Relaxed structures from a DFT study of the aqueous cleavage of the Si-O bond of Si(OSiH3)(OH)2-OSiH3 (a cluster model of SiO2) by H2O2 (keeping its O-O bond); 3 further explicit waters

They can include metastable forms and fragments. Learned potentials proposed many of the starting structures.

The reactants' complex (16 H, 9 O and 3 Si atoms, singlet), relaxed in B3LYP-D4 in a continuum of water:
28
pbc="F F F"
O -1.437 -0.053 0.539
Si -0.723 0.941 -0.547
O -0.327 0.156 -1.918
O -1.776 2.094 -0.979
Si -2.286 3.652 -0.825
O 0.58 1.607 0.164
Si 2.132 2.142 0.036
O -0.201 -2.544 2.571
O 0.188 -1.167 2.394
O 0.824 -2.228 -1.334
O 2.307 -1.388 0.828
O -1.414 -2.81 0.128
H -0.874 -0.393 1.284
H 0.136 -0.714 -1.817
H -2.816 4.095 -2.135
H -1.151 4.516 -0.421
H -3.356 3.724 0.198
H 2.804 1.944 1.34
H 2.122 3.586 -0.301
H 2.847 1.395 -1.025
H 2.924 -2.083 1.104
H -0.684 -2.746 1.727
H 0.038 -2.648 -0.909
H 1.138 -2.849 -2.008
H 1.04 -1.24 1.863
H 1.878 -1.734 0.008
H -2.179 -3.374 -0.062
H -1.734 -1.883 0.098

The products' complex (16 H, 9 O and 3 Si atoms, singlet), relaxed in B3LYP-D4 in a continuum of water:
28
pbc="F F F"
O -0.856 2.033 -1
Si -0.984 1.608 0.558
O -1.836 2.706 1.404
O 0.446 1.445 1.276
Si 1.38 1.157 2.605
O 0.985 0.317 -1.958
Si 2.514 0.424 -1.32
O -1.771 0.128 0.503
O -1.683 -0.579 1.766
O 0.129 -2.329 0.945
O -2.802 -1.406 -1.557
O -0.197 -2.056 -1.784
H -0.221 1.466 -1.512
H -2.758 2.886 1.168
H 2.658 1.88 2.423
H 0.684 1.648 3.818
H 1.637 -0.296 2.724
H 2.624 -0.367 -0.07
H 3.52 -0.078 -2.29
H 2.76 1.857 -1.048
H -2.568 -0.797 -0.822
H -0.997 -1.278 1.528
H 1.016 -2.003 1.165
H 0.08 -2.29 -0.04
H -3.146 -0.833 -2.26
H -1.178 -1.902 -1.836
H 0.552 -0.585 -1.966
H 0.01 -2.757 -2.421

An intermediate (16 H, 9 O and 3 Si atoms, singlet), relaxed in B3LYP-D4 in a continuum of water:
28
pbc="F F F"
O -2.461 0.965 0.744
Si -0.914 0.736 0.164
O -0.452 1.416 -1.315
O 0.081 -0.425 0.822
Si 1.407 -0.337 1.79
O -0.27 2.033 1.089
Si -0.772 3.021 2.285
O -2.404 -0.321 -1.952
O -1.526 -0.725 -0.877
O 0.209 -2.073 -2
O 1.354 -3.76 -0.361
O 1.602 0.039 -2.559
H -3.122 0.345 0.405
H 0.933 0.627 -2.131
H 1.919 -1.725 1.929
H 1.076 0.182 3.139
H 2.469 0.503 1.184
H 0.394 3.818 2.745
H -1.306 2.265 3.449
H -1.825 3.962 1.822
H 1.553 -3.362 0.503
H -1.9 0.416 -2.356
H 0.766 -4.506 -0.16
H 0.653 -2.708 -1.351
H -0.56 -1.526 -1.478
H -0.19 2.346 -1.243
H 0.877 -1.351 -2.254
H 2.41 0.147 -2.034

An intermediate (16 H, 9 O and 3 Si atoms, singlet), relaxed in B3LYP-D4 in a continuum of water:
28
pbc="F F F"
O 1.054 -0.344 0.192
Si -0.365 0.1 -0.559
O -0.484 1.677 -1.069
O -1.67 -0.916 -0.434
Si -2.457 -2.098 -1.268
O -0.972 0.75 1.132
Si -2.221 0.058 2.036
O 1.048 0.095 -2.842
O -0.018 -0.601 -2.142
O 0.282 2.717 2.124
O 2.593 1.48 1.536
O 2.897 -1.473 -1.556
H 1.699 -0.82 -0.375
H -0.144 1.805 -1.967
H -3.587 -2.537 -0.416
H -2.986 -1.579 -2.552
H -1.562 -3.251 -1.526
H -3.519 0.208 1.351
H -2.228 0.849 3.289
H -1.922 -1.354 2.341
H 1.839 -0.426 -2.565
H 2.082 0.769 1.076
H 1.213 2.398 1.968
H -0.488 1.58 1.523
H 0.184 3.519 1.587
H 3.002 1.047 2.301
H 3.829 -1.228 -1.442
H 2.901 -2.425 -1.744

A reactant or product on its own (6 H, 5 O and 2 Si atoms, singlet), relaxed in B3LYP-D4 in a continuum of water:
13
pbc="F F F"
O -1.163 -1.85 -0.203
O -1.461 -0.884 0.843
Si -0.808 0.599 0.407
O -1.485 1.183 -0.949
O -1.166 1.569 1.658
O 0.771 0.457 0.139
Si 2.015 -0.185 -0.74
H -2.447 1.297 -0.999
H -0.596 -2.485 0.273
H -0.802 1.394 2.539
H 3.199 0.677 -0.534
H 2.296 -1.558 -0.26
H 1.646 -0.215 -2.175
